Relaxed structures from a DFT study of antisite disorder in Al2Y (Fd-3m); long-range order parameter 0.76, where 1 is ordered and 0 random

They can include metastable forms, forms that only their symmetry keeps from distorting, and reference structures, such as a clean host or a free molecule. Many lattices were held, and may come from another functional. Learned potentials proposed many of the starting structures, and made any amorphous part.

A periodic cell (136 Al and 68 Y atoms), relaxed in PBEsol with the lattice free:
204
Lattice="3.8812 -11.7962 7.7795 -11.8955 -7.9858 -3.9471 7.9304 -7.9751 -15.8096" pbc="T T T"
Y -3.066 -16.846 -16.947
Al 1.204 -13.034 -16.839
Al 3.915 -12.105 -16.357
Y 0.082 -15.754 -15.862
Y -3.054 -14.779 -15.025
Al -1.056 -20.856 -14.849
Y 0.97 -18.831 -14.841
Al 2.972 -16.875 -14.845
Al -0.847 -12.874 -14.758
Y 1.379 -10.989 -14.821
Y 5.557 -10.063 -13.963
Y -2.071 -17.886 -13.771
Y -6.026 -13.826 -13.787
Y 2.188 -13.992 -13.714
Al -0.927 -22.764 -12.886
Al 6.726 -14.954 -12.901
Al -3.078 -20.827 -12.85
Al 2.985 -18.888 -12.829
Al 0.973 -16.803 -12.784
Al -1.031 -14.87 -12.818
Al -2.953 -12.861 -12.782
Al 4.849 -12.914 -12.667
Al 0.908 -8.942 -12.706
Al 6.443 -7.184 -12.735
Al 2.895 -10.921 -12.44
Y -0.005 -19.847 -11.852
Al 3.995 -16.112 -11.92
Y -4.065 -15.892 -11.843
Y 7.705 -11.899 -11.811
Y 0.019 -11.924 -11.706
Y 3.804 -8.085 -11.682
Al 4.907 -18.899 -10.953
Al 6.765 -16.945 -10.968
Y 8.855 -14.932 -10.959
Al 0.973 -22.664 -10.851
Al 2.919 -20.785 -10.901
Al -3.04 -18.847 -10.877
Al -1.069 -16.852 -10.858
Al 0.831 -14.861 -10.852
Al -4.991 -12.872 -10.869
Y -0.898 -24.914 -10.816
Al -2.966 -10.933 -10.79
Al 6.818 -8.984 -10.805
Al 2.828 -12.934 -10.693
Al 4.868 -10.952 -10.695
Al -1.017 -8.965 -10.737
Y 2.389 -25.413 -10.341
Y 5.858 -21.975 -10.125
Y 9.88 -17.93 -10.041
Y 1.934 -17.775 -9.97
Y -2.018 -21.695 -9.852
Y -2.053 -13.924 -9.861
Y 5.65 -13.934 -9.86
Y -5.92 -9.952 -9.911
Y 2.004 -10.011 -9.637
Al 8.764 -20.846 -9.084
Al 6.824 -18.876 -9.035
Al -1.026 -18.829 -8.952
Al -3.085 -16.855 -8.951
Al 4.832 -16.908 -8.97
Al 2.855 -14.984 -9.012
Al -5.028 -14.878 -8.971
Al -6.953 -12.885 -8.963
Al -8.839 -10.898 -9.034
Al 3 -22.613 -8.891
Al 0.975 -20.701 -8.948
Al 0.866 -12.963 -8.829
Al 6.872 -10.891 -8.833
Al -2.95 -8.982 -8.819
Al 4.922 -8.89 -8.829
Al 2.921 -6.93 -8.838
Al -1.027 -11.025 -8.668
Y 3.9 -19.751 -8.047
Y 7.72 -15.893 -7.979
Y 0.15 -23.546 -7.927
Y -4.007 -11.912 -7.883
Al 4.019 -11.698 -7.877
Y -3.956 -19.748 -7.796
Y -0.138 -16.019 -7.835
Y -0.009 -7.945 -7.849
Al 8.796 -18.808 -7.122
Al -3.082 -14.833 -7.071
Al -2.855 -22.697 -6.977
Al -0.974 -20.712 -6.964
Al 0.968 -18.793 -6.987
Al -5.044 -16.836 -7.048
Al 2.853 -16.848 -7.017
Al 4.845 -14.907 -7.025
Al 6.817 -12.83 -6.974
Al -6.94 -10.931 -6.999
Al 4.916 -6.845 -6.951
Al 6.844 -20.476 -6.873
Al 1.056 -10.831 -6.86
Al -4.915 -8.991 -6.912
Al 2.946 -8.816 -6.875
Al -2.956 -7.02 -6.901
Al 2.35 -13.757 -6.545
Y -0.584 -13.226 -6.206
Y -9.967 -10.063 -6.239
Y -5.941 -13.994 -5.972
Y 5.873 -9.925 -5.97
Y 1.925 -21.633 -5.914
Al -2.336 -18.019 -5.926
Y 5.681 -17.794 -5.94
Y 1.869 -5.731 -5.895
Y -1.895 -10.034 -5.711
Al 4.652 -12.728 -5.196
Al -6.943 -16.871 -5.078
Al -3.232 -12.992 -5.056
Al -1.024 -22.675 -5.004
Al -2.925 -20.694 -4.978
Al -4.935 -18.776 -5.02
Al 2.835 -18.746 -4.959
Al 8.715 -16.862 -5.024
Al -1.574 -15.608 -4.988
Al -5.032 -10.946 -5.009
Al -6.937 -8.99 -5.035
Al 1.044 -8.712 -4.988
Al -0.997 -6.968 -5.013
Al -2.942 -5.036 -4.975
Al 0.905 -16.73 -4.95
Al 3.049 -10.633 -4.906
Y 6.744 -14.711 -4.785
Al -4.109 -16.126 -4.346
Al 0.56 -11.406 -4.195
Y -0.126 -19.622 -4.074
Y 3.66 -15.576 -4.136
Y -7.936 -11.952 -4.104
Y 3.947 -7.792 -4.036
Y -3.903 -7.914 -3.938
Al -0.187 -4.253 -3.791
Al -8.869 -8.948 -3.151
Al -4.903 -20.683 -3.095
Al 0.81 -14.671 -3.087
Al -5.091 -12.909 -3.056
Al 0.996 -6.83 -3.072
Al -4.858 -5.097 -3.068
Al -2.939 -18.776 -3.008
Al 4.801 -18.817 -2.999
Al 6.821 -16.974 -3.034
Al -6.947 -14.801 -3.005
Al 2.879 -12.741 -3.028
Al -3.263 -10.934 -3.041
Al 4.955 -10.863 -3.038
Al -1.017 -8.69 -3.009
Al -6.806 -7.027 -3.045
Al 3.002 -4.92 -3.04
Al -0.888 -16.871 -2.821
Y -2.268 -14.132 -2.419
Y -5.788 -17.713 -2.21
Y 1.932 -17.764 -2.072
Al 5.531 -13.788 -2.117
Y -6.015 -9.917 -2.1
Y 2 -9.848 -2.101
Al -2.291 -6.126 -1.935
Y -0.891 -11.148 -1.504
Al -8.938 -10.966 -1.187
Al -0.882 -2.848 -1.226
Al -2.963 -16.869 -1.054
Al 4.82 -16.816 -1.094
Al 2.916 -14.853 -1.121
Al -6.986 -12.892 -1.084
Al -4.917 -7.072 -1.064
Al 2.942 -6.823 -1.133
Al 0.984 -4.886 -1.117
Al -1.029 -18.844 -1.047
Al -4.973 -14.864 -1.047
Al -3.01 -9.04 -1.036
Al 1.183 -12.991 -0.847
Y 7.711 -15.613 -0.298
Y -4.012 -19.769 -0.151
Y 4.074 -11.891 -0.168
Y -0.162 -7.813 -0.198
Y -0.073 -15.751 -0.097
Y -3.957 -12.036 -0.128
Y -7.79 -15.798 -0.036
Al -6.94 -18.822 0.745
Al 4.951 -14.725 0.74
Y -1.381 -4.908 0.739
Al -4.964 -16.869 0.844
Al 2.867 -16.829 0.813
Al -2.97 -14.887 0.85
Al 1.027 -2.977 0.766
Al -0.996 -12.876 0.924
Al 0.893 -10.967 0.934
Y 2.889 -8.811 0.957
Al -3.079 -7.164 1.047
Y 1.885 -5.795 1.842
Y -2.045 -17.811 1.861
Y -2.12 -9.985 1.907
Y 2.162 -14.045 2
Y -5.778 -14.01 2.091
Al -4.979 -18.87 2.676
Al -6.931 -16.894 2.748
Al 4.998 -12.731 2.704
Al -0.948 -14.852 2.786
Al 2.871 -11.02 2.81
Al -2.978 -12.901 2.884
Al 0.75 -9.084 2.894
Al -3.634 -15.78 3.558
Y -0.109 -11.965 3.887
Al 0.913 -14.833 4.776
Al 2.887 -12.766 4.764
Y 3.953 -11.863 7.55

A periodic cell (136 Al and 68 Y atoms), relaxed in PBEsol with the lattice free:
204
Lattice="7.8893 -11.7996 3.9458 -15.8242 -3.9514 3.983 0.0194 -7.8644 -15.8161" pbc="T T T"
Y -2.01 -9.81 -13.878
Al 0.972 -8.795 -12.859
Al -0.982 -6.921 -12.864
Al -2.948 -12.711 -12.845
Al -4.936 -10.758 -12.816
Y -0.05 -11.713 -11.876
Y 4.097 -15.45 -11.77
Y -3.926 -7.889 -11.82
Y -3.914 -15.564 -11.744
Y -7.879 -11.729 -11.709
Al 0.94 -14.659 -10.874
Al 2.869 -12.683 -10.938
Al -2.916 -10.715 -10.925
Al -9.077 -8.944 -10.874
Al -0.93 -8.799 -10.894
Al 4.982 -18.665 -10.777
Al -1.014 -16.488 -10.763
Al -6.958 -14.692 -10.782
Al -12.917 -12.763 -10.821
Al -4.967 -12.744 -10.822
Al -10.938 -10.825 -10.802
Y 1.769 -17.696 -9.945
Y 2.055 -9.845 -9.881
Y -1.801 -5.801 -9.937
Y -6.015 -17.656 -9.793
Y -9.926 -13.754 -9.814
Y -2.113 -13.536 -9.775
Y -5.732 -9.979 -9.627
Al 0.916 -12.719 -8.994
Al -0.935 -10.718 -8.978
Al -8.874 -18.656 -8.908
Al -10.886 -16.641 -8.874
Al -12.892 -14.692 -8.879
Al -2.835 -8.795 -8.948
Al -4.636 -6.832 -8.935
Al -7.022 -20.688 -8.823
Al 0.97 -20.621 -8.813
Al -3.016 -16.62 -8.781
Y 5.156 -16.323 -8.837
Al -4.985 -14.72 -8.831
Al 2.745 -14.693 -8.844
Al -6.946 -12.803 -8.829
Al -8.904 -10.816 -8.82
Al -10.938 -8.866 -8.808
Al -1 -18.584 -8.663
Y 4.159 -12.05 -8.205
Y -11.898 -11.756 -7.909
Y 0.067 -7.757 -7.894
Y -7.942 -15.765 -7.787
Y -0.105 -15.609 -7.823
Y -4.006 -19.645 -7.7
Al -4.028 -11.957 -7.654
Al -8.282 -7.993 -7.748
Al -8.907 -20.731 -7.076
Al 0.89 -10.768 -7.09
Al 2.896 -16.693 -6.957
Al -10.89 -14.707 -6.965
Al -1.041 -12.749 -6.988
Al 3.014 -8.904 -7.003
Al -2.919 -6.907 -6.973
Al -1.047 -4.892 -7.028
Al -6.883 -18.673 -6.944
Al -2.972 -14.712 -6.902
Al -8.873 -12.8 -6.909
Al -6.881 -10.87 -6.87
Al -12.853 -8.881 -6.86
Al -4.888 -8.901 -6.928
Al -4.966 -16.705 -6.845
Al -14.761 -10.884 -6.843
Al 4.667 -14.548 -6.678
Y 0.878 -18.824 -6.482
Al 1.75 -13.683 -6.263
Y -6.015 -6.049 -6.223
Al -9.405 -17.868 -6.071
Y -2.043 -9.962 -6.099
Y -5.801 -13.825 -5.86
Y -9.842 -9.875 -5.924
Y -6.165 -21.511 -5.755
Y -2.103 -17.594 -5.662
Y 2.945 -11.115 -5.079
Al 0.866 -9.059 -5.063
Al 1.023 -16.383 -5.016
Al 6.933 -14.73 -4.981
Al -10.836 -12.832 -4.993
Al -2.911 -12.784 -4.962
Al -14.815 -8.87 -4.96
Al -6.876 -8.893 -5
Al -8.908 -6.955 -4.97
Al -1.117 -7.027 -5.024
Al -2.977 -4.982 -5.049
Al -5.001 -18.682 -4.89
Al -6.914 -16.741 -4.925
Al -8.844 -14.773 -4.941
Al -1.107 -14.771 -4.915
Al -12.804 -10.895 -4.913
Al -4.895 -10.861 -4.948
Al 5.227 -12.771 -4.772
Y -7.762 -11.873 -4.067
Y -3.946 -7.983 -4.101
Y 3.882 -15.614 -4.021
Y -0.013 -12.003 -4.036
Y -11.899 -7.94 -4.001
Y -0.147 -3.941 -4.012
Al -8.009 -19.331 -3.761
Al -4.117 -15.798 -3.842
Y 1.197 -6.788 -3.33
Al -4.852 -5.102 -3.168
Al -8.882 -8.842 -3.093
Al -6.895 -6.931 -3.092
Al -6.899 -14.794 -2.976
Al -4.89 -12.85 -3.013
Al -10.875 -10.869 -3.038
Al -2.87 -10.886 -3.011
Al -0.93 -8.924 -2.952
Al -2.878 -3.075 -3.041
Al -3.027 -18.734 -2.888
Al -1.038 -16.774 -2.913
Al -8.856 -16.712 -2.936
Al 0.903 -14.845 -2.905
Al 4.982 -10.776 -2.946
Al 3.041 -12.839 -2.787
Al -14.125 -9.543 -2.293
Y -5.976 -17.722 -2.062
Y -2.091 -13.94 -2.099
Y -9.9 -13.834 -2.098
Y -5.818 -9.842 -2.075
Y -9.941 -5.894 -1.967
Y -1.927 -5.919 -2.029
Y 5.932 -13.723 -1.899
Y 2.162 -10.023 -1.751
Al 2.98 -14.927 -1.155
Al -4.765 -6.922 -1.157
Al 0.94 -12.92 -1.062
Y -8.792 -10.856 -1.068
Al -2.957 -16.823 -0.974
Al -4.931 -14.874 -1.05
Al -6.827 -12.912 -1.024
Al -0.843 -10.893 -0.962
Al -2.856 -8.921 -1.041
Y -13.009 -7.078 -0.954
Al 0.958 -4.926 -0.97
Y -6.811 -4.849 -0.99
Al -1.045 -2.934 -0.98
Al -10.809 -8.867 -0.949
Al 2.992 -6.884 -0.933
Y 0.037 -15.793 -0.074
Y -3.956 -11.971 -0.097
Y -11.802 -11.825 -0.065
Y -7.843 -15.649 0.047
Al 3.885 -12.268 -0.018
Y 0.054 -7.911 0.035
Y -8.006 -7.769 0.043
Y -3.93 -3.835 -0.037
Y -0.069 -0.032 -0.015
Al -1.11 -12.965 0.705
Al -7.034 -18.599 0.875
Al -2.962 -14.835 0.903
Al -4.968 -16.735 0.961
Al -8.882 -12.823 1.03
Al 6.795 -12.804 1.005
Al -6.936 -10.976 1.031
Y -4.988 -8.851 0.994
Al -2.867 -6.841 0.994
Al -1.002 -4.888 0.994
Al 0.951 -2.921 0.981
Al 2.948 -8.761 1.086
Al -10.89 -6.806 1.087
Al -8.948 -4.872 1.078
Al -7.012 -2.883 1.181
Al -12.627 -8.78 1.34
Al 2.438 -14.293 1.475
Y 1.323 -11.468 1.544
Al -6.115 -13.696 1.744
Y 5.757 -9.937 1.821
Y -1.721 -9.903 2.043
Y 1.992 -5.799 2.026
Y -9.813 -9.84 2.1
Y -13.922 -5.861 2.058
Y -5.941 -5.825 2.127
Al -1.091 -14.81 2.948
Al -2.63 -12.802 2.882
Al 4.713 -12.725 2.909
Al -7.019 -16.663 3.005
Al -8.928 -14.761 2.979
Al -10.825 -12.727 2.998
Y -4.898 -11.048 2.967
Al 1.051 -8.683 2.983
Al -0.967 -6.794 2.979
Al -10.924 -4.875 3.034
Al -6.957 -8.797 3.123
Al -8.948 -6.832 3.069
Al 3.186 -10.318 3.299
Y -4.194 -15.452 3.836
Y -7.929 -11.957 4.008
Y -11.85 -7.787 4.081
Al -0.175 -12.054 4.31
Al 2.835 -12.673 4.878
Y -2.913 -10.867 5.014
Al -10.892 -10.804 4.992
Al -8.93 -8.809 5.013
Al -7.06 -14.788 5.08
Al -5.061 -12.806 5.252
Y -2.064 -13.837 5.995
Al -5.058 -14.767 7.022

A periodic cell (136 Al and 68 Y atoms), relaxed in PBEsol with the lattice free:
204
Lattice="-0.0235 15.7323 0.0051 4.0031 -3.9442 -15.7986 -15.7708 -3.9107 -3.8975" pbc="T T T"
Al -10.837 4.93 -18.753
Al -8.92 -1.027 -18.651
Al -10.837 -3.085 -18.594
Y -8.946 7.135 -18.624
Y -10.022 1.874 -17.787
Y -5.814 -1.895 -17.664
Y -5.841 5.896 -17.733
Al -10.195 -5.931 -17.525
Y -1.178 -2.956 -16.938
Al -2.974 -0.709 -16.837
Al -6.981 2.98 -16.778
Y -0.975 4.609 -16.799
Al -8.966 4.84 -16.81
Al -2.916 6.877 -16.756
Al -4.85 8.879 -16.751
Al -6.781 -4.836 -16.729
Al -8.831 -2.969 -16.678
Al -10.8 -1.048 -16.706
Al -5.009 1.05 -16.605
Al -10.967 6.92 -16.634
Y -0.099 0.291 -15.905
Y 3.947 -3.87 -15.808
Al -11.639 3.689 -15.825
Y -3.909 3.764 -15.768
Y -7.936 8.097 -15.803
Y -11.849 -4.047 -15.678
Y -7.858 0.054 -15.683
Y 0.108 7.846 -15.703
Y -3.97 -3.959 -15.641
Al -8.934 2.901 -14.865
Al -7.079 4.958 -14.945
Al -4.895 6.917 -14.947
Al -6.854 -2.916 -14.753
Al 0.981 -2.913 -14.824
Al -12.755 -1.024 -14.77
Al 2.941 -0.991 -14.817
Al -4.94 -0.945 -14.755
Al -10.77 0.894 -14.769
Al -12.936 7.226 -14.793
Al -2.913 8.903 -14.829
Al -0.918 10.807 -14.768
Al -8.828 -4.839 -14.718
Al -2.996 1.03 -14.7
Al 1.05 4.948 -14.699
Al 2.981 6.947 -14.727
Al -10.824 8.949 -14.748
Al -0.869 2.958 -14.547
Al -6.117 2.057 -14.049
Y -9.851 5.935 -13.948
Y -9.796 -2.017 -13.771
Y 2.103 1.935 -13.819
Y -2.092 -1.744 -13.658
Y -2.073 6.031 -13.722
Y -5.807 9.838 -13.725
Y 2.093 9.792 -13.649
Y -12.672 4.905 -13.11
Al 2.884 -2.918 -12.891
Al 0.982 -0.959 -12.888
Y -5.048 4.781 -12.911
Al -0.953 8.899 -12.871
Al -4.911 -2.955 -12.803
Al -12.721 -2.947 -12.765
Al -6.886 -0.992 -12.789
Al -8.831 0.916 -12.778
Al -0.883 1.025 -12.839
Al -2.881 2.91 -12.753
Al 2.964 4.88 -12.83
Y -6.826 6.933 -12.798
Al 0.978 6.925 -12.819
Al -8.909 8.933 -12.767
Al -2.95 10.829 -12.827
Al -10.733 -4.857 -12.737
Al -10.705 2.809 -12.738
Al -4.261 0.255 -12.064
Y 0.094 3.957 -11.857
Y -11.894 8.054 -11.882
Y -0.086 11.856 -11.881
Y -11.763 -0.008 -11.839
Y -7.931 3.8 -11.841
Y -7.777 -3.905 -11.75
Al -4.058 7.695 -11.531
Al -0.873 -1.05 -10.86
Al 1.038 0.953 -10.891
Al -3.031 4.843 -10.85
Al -1.027 6.899 -10.886
Al 0.768 8.926 -10.881
Al -12.725 -4.849 -10.767
Al -2.915 -2.997 -10.845
Al -10.746 -2.925 -10.805
Al -8.801 -0.997 -10.801
Al -6.918 0.973 -10.776
Al -12.72 2.938 -10.829
Al -10.813 4.913 -10.803
Al -8.926 6.93 -10.783
Al -4.936 10.829 -10.812
Al -4.911 2.873 -10.727
Al -6.976 8.944 -10.718
Al 1.821 -2.015 -10.042
Y -5.711 -1.819 -9.997
Y -2.049 1.665 -10.017
Y 2.107 5.922 -10.01
Y -2.155 9.673 -10.016
Y -13.708 -1.996 -9.812
Y -9.794 1.915 -9.798
Y -13.651 5.943 -9.803
Y -9.881 9.895 -9.813
Y -5.929 5.841 -9.749
Al 1.058 10.942 -8.998
Al -2.858 -1.074 -8.864
Al -12.726 0.96 -8.933
Al -4.874 0.965 -8.855
Al 1.129 2.807 -8.858
Y -0.973 4.789 -8.908
Al -8.897 4.903 -8.859
Al -0.938 12.786 -8.941
Al -8.797 -2.941 -8.848
Al -10.763 -1 -8.849
Al -6.918 2.934 -8.797
Al -3.03 6.818 -8.847
Al -10.798 6.906 -8.833
Al -4.975 8.818 -8.832
Al -12.745 8.909 -8.831
Al -6.88 10.863 -8.819
Y 0.157 -0.104 -8.008
Y 0.063 7.705 -7.967
Y -3.971 11.779 -7.994
Y -11.741 -3.923 -7.865
Y -7.732 0.005 -7.879
Y -7.87 7.862 -7.873
Y -4.008 3.775 -7.791
Y -11.918 3.928 -7.801
Al -4.766 -1.083 -6.996
Al -2.822 0.917 -6.956
Al -10.819 0.952 -6.953
Y -0.902 10.733 -6.971
Al -14.753 -2.883 -6.884
Al -6.844 -2.945 -6.864
Al -12.759 -0.993 -6.919
Al -8.879 2.936 -6.949
Al 1.103 4.828 -6.866
Al -6.899 4.872 -6.864
Al -4.974 6.844 -6.868
Al -3.06 8.767 -6.929
Al -10.788 8.868 -6.896
Al -8.843 10.815 -6.874
Al 1.052 12.856 -6.872
Al -0.869 2.821 -6.825
Al -14.685 5.001 -6.774
Al -12.752 6.957 -6.845
Al -5.581 1.769 -6.135
Y -9.833 -1.943 -5.923
Y -1.905 -1.935 -5.914
Y -1.982 5.825 -5.867
Y -9.763 5.906 -5.857
Y -5.922 9.819 -5.867
Y -13.788 9.906 -5.922
Al -13.751 2.111 -5.645
Al -12.713 -2.879 -5.076
Al -8.993 0.835 -4.974
Al -14.809 -0.959 -4.881
Al 1.06 -0.95 -4.925
Al -0.905 0.978 -4.938
Al -2.877 2.954 -4.931
Al -4.897 4.847 -4.947
Al -12.84 5.032 -4.857
Al -6.923 6.841 -4.948
Al 1.116 6.811 -4.928
Al -14.733 6.963 -4.867
Al -8.865 8.838 -4.933
Al -10.807 10.832 -4.91
Al -2.993 10.884 -4.898
Al -4.876 12.703 -4.893
Y -6.666 -0.757 -4.821
Y -10.826 2.972 -4.824
Y -0.967 8.805 -4.838
Y -3.76 0.063 -4.024
Al -15.683 3.563 -3.88
Y -4.053 7.683 -3.854
Y -11.856 7.883 -3.933
Y -7.894 11.819 -3.924
Y -12.057 -0.091 -3.796
Y 0.194 4.034 -3.84
Y 0.087 11.883 -3.834
Al -8.175 4.318 -3.588
Al -7.055 1.708 -3.334
Al -0.94 -0.967 -2.954
Al -4.792 3.126 -2.961
Al -2.81 4.96 -2.988
Al -7.015 8.888 -3.02
Al -10.709 12.871 -2.976
Al -8.844 -0.933 -2.879
Al -8.981 6.96 -2.887
Al -4.855 10.778 -2.928
Al -2.91 12.764 -2.898
Al -10.95 5.013 -2.801
Al -0.706 6.816 -2.771
Al -6.282 5.92 -2.26
Y -1.93 2.044 -1.985
Y -5.843 13.603 -1.897
Y -1.793 9.716 -1.781
Al -2.947 14.754 -0.96
Al -0.986 4.855 -0.938
Al -2.64 6.902 -0.868
Al -1.017 12.796 -0.947
